Relaxed crystal structures

BOF (Pnma), relaxed in r2SCAN:
{"group": "Pnma", "cell": {"a": 4.353, "b": 5.223, "c": 5.818}, "sites": [["B", "4c", 0.2271, 0.25, 0.3528], ["O", "4c", 1.0382, 0.25, 0.167], ["F", "4c", 1.1152, 0.25, 0.5662]]}
